Relaxed structures: Fm-3m Na2Te(111) on F-43m BN(111)B

1 cell of Na2Te(111) on 4 of BN(111)B, with [1-10] along [10-1]; the film is strained by +0.0% and +0.0% in the plane and +0.1% along its normal. The learned potential PET-MAD placed the film on the substrate, for up to three pairs of terminations. DFT then relaxed up to 6 Å on each side of the interface, with the rest of the substrate held and the rest of the film rigid, and the same atoms of each slab alone.

The interface (36 B, 36 N, 10 Na and 5 Te atoms), relaxed in r2SCAN+rVV10:
87
Lattice="5.1061 0 0 -2.5531 4.422 0 0 0 51.2" pbc="T T F"
B 0 0.06 6.805
B -1.224 2.182 6.805
B 1.224 2.182 6.803
N 2.553 2.948 6.942
N 1.231 0.765 6.99
N 3.876 0.764 6.993
N 0 2.897 6.991
B 1.286 0.733 8.556
B 3.82 0.733 8.556
B 0 2.959 8.557
B 2.553 2.949 8.651
N -0.001 1.474 9.117
N 2.552 1.474 9.091
N -1.277 3.686 9.091
N 1.275 3.685 9.092
B 0 1.474 10.665
B 2.553 1.474 10.665
B -1.276 3.685 10.665
B 1.276 3.685 10.665
N 0 0 11.186
N 2.553 0 11.186
N -1.277 2.211 11.186
N 1.276 2.211 11.186
B 0 0 12.749
B 2.553 0 12.749
B -1.277 2.211 12.749
B 1.276 2.211 12.749
N 1.277 0.737 13.27
N 3.83 0.737 13.27
N 0 2.948 13.27
N 2.553 2.948 13.27
B 1.277 0.737 14.834
B 3.83 0.737 14.834
B 0 2.948 14.834
B 2.553 2.948 14.834
N 0 1.474 15.355
N 2.553 1.474 15.355
N -1.276 3.685 15.355
N 1.276 3.685 15.355
B 0 1.474 16.918
B 2.553 1.474 16.918
B -1.276 3.685 16.918
B 1.276 3.685 16.918
N 0 0 17.439
N 2.553 0 17.439
N -1.277 2.211 17.439
N 1.276 2.211 17.439
B 0 0 19.003
B 2.553 0 19.003
B -1.277 2.211 19.003
B 1.276 2.211 19.003
N 1.277 0.737 19.524
N 3.83 0.737 19.524
N 0 2.948 19.524
N 2.553 2.948 19.524
B 1.277 0.737 21.072
B 3.83 0.729 21.094
B 0.007 2.952 21.094
B 2.547 2.952 21.094
N 0.003 1.472 21.582
N 2.55 1.472 21.582
N -1.276 3.689 21.582
N 1.277 3.685 21.682
B -0.057 1.507 23.119
B 2.61 1.507 23.119
B -1.277 3.619 23.119
B 1.276 3.685 23.409
N 3.829 2.211 23.62
N 0.073 0.042 23.737
N 2.479 0.042 23.738
N 1.276 2.126 23.738
B 1.276 0.737 24.469
Na 3.823 2.213 25.888
Te 1.271 0.739 26.972
Na 1.271 3.687 27.95
Na 1.271 0.744 30.101
Te 1.271 3.692 31.106
Na 3.824 2.218 32.149
Na 1.271 3.692 34.236
Te 3.824 2.218 35.28
Na 1.271 0.744 36.324
Na 3.824 2.218 38.411
Te 1.271 0.744 39.454
Na 1.267 3.688 40.503
Na 1.278 0.75 42.566
Te 1.275 3.694 43.666
Na -1.28 2.221 44.537

The strained slab of Fm-3m Na2Te(111) alone (10 Na and 5 Te atoms), relaxed in r2SCAN+rVV10:
15
Lattice="5.1061 0 0 -2.5531 4.422 0 0 0 32" pbc="T T F"
Na -1.282 2.227 6.754
Te 1.272 0.752 7.61
Na 1.271 3.7 8.696
Na 1.272 0.753 10.772
Te 1.269 3.701 11.815
Na -1.284 2.227 12.859
Na 1.269 3.701 14.946
Te -1.284 2.227 15.989
Na 1.269 0.753 17.033
Na -1.284 2.227 19.12
Te 1.269 0.753 20.164
Na 1.265 3.697 21.213
Na 1.276 0.759 23.275
Te 1.273 3.703 24.376
Na -1.282 2.23 25.246

The interface (36 B, 36 N, 10 Na and 5 Te atoms), relaxed in r2SCAN+rVV10:
87
Lattice="5.1061 0 0 -2.5531 4.422 0 0 0 53.76" pbc="T T F"
N 2.557 1.48 7.235
B 1.48 0.859 8.314
B 3.628 0.861 8.318
B 2.558 2.717 8.313
B 0.003 2.95 8.563
N 0.002 1.498 8.701
N -1.256 3.677 8.701
N 1.262 3.677 8.698
N 2.554 1.48 9.229
B 0.001 1.476 10.467
B -1.269 3.688 10.467
B 1.279 3.686 10.465
B 2.555 1.478 10.629
N 0.002 0 10.935
N -1.256 2.224 11.023
N 1.258 2.223 11.02
N 0.006 4.404 11.02
B 0 0 12.579
B 2.553 0 12.579
B -1.277 2.211 12.579
B 1.276 2.211 12.579
N 1.277 0.737 13.1
N 3.83 0.737 13.1
N 0 2.948 13.1
N 2.553 2.948 13.1
B 1.277 0.737 14.663
B 3.83 0.737 14.663
B 0 2.948 14.663
B 2.553 2.948 14.663
N 0 1.474 15.185
N 2.553 1.474 15.185
N -1.276 3.685 15.185
N 1.276 3.685 15.185
B 0 1.474 16.748
B 2.553 1.474 16.748
B -1.276 3.685 16.748
B 1.276 3.685 16.748
N 0 0 17.269
N 2.553 0 17.269
N -1.277 2.211 17.269
N 1.276 2.211 17.269
B 0 0 18.833
B 2.553 0 18.833
B -1.277 2.211 18.833
B 1.276 2.211 18.833
N 1.277 0.737 19.354
N 3.83 0.737 19.354
N 0 2.948 19.354
N 2.553 2.948 19.354
B 1.277 0.737 20.917
B 3.83 0.737 20.917
B 0 2.948 20.917
B 2.553 2.948 20.917
N 0 1.474 21.438
N 2.553 1.474 21.438
N -1.276 3.685 21.438
N 1.276 3.685 21.438
B 0 1.466 23.012
B 2.553 1.474 22.993
B -1.283 3.689 23.012
B 1.283 3.689 23.012
N 0 0 23.489
N -1.263 2.219 23.534
N 1.263 2.219 23.534
N 0 4.406 23.533
B 0 0 25.073
B 2.553 0.28 25.076
B 1.519 2.071 25.076
B 3.587 2.071 25.076
N 1.259 0.727 25.581
N 3.846 0.727 25.581
N 2.553 2.968 25.581
Na -2.535 4.41 27.743
Te 0.007 2.942 29.012
Na 2.551 1.474 29.981
Na 0.005 2.944 32.101
Te 2.558 1.47 33.175
Na -2.549 4.418 34.219
Na 2.558 1.47 36.306
Te -2.549 4.418 37.349
Na 0.004 2.944 38.393
Na -2.549 4.418 40.48
Te 0.004 2.944 41.524
Na 2.553 1.467 42.573
Na 0.011 2.95 44.635
Te 2.562 1.472 45.736
Na -2.546 4.421 46.606
